Relaxed crystal structures

CaAs2O6 (P42/mnm), relaxed in r2SCAN:
{"group": "P4_2/mnm", "cell": {"a": 4.617, "c": 8.933}, "sites": [["Ca", "2a", 0, 0, 0], ["As", "4e", 0, 0, 0.334], ["O", "4f", 0.3291, 0.3291, 0], ["O", "8j", 0.2808, 0.2808, 0.3106]]}
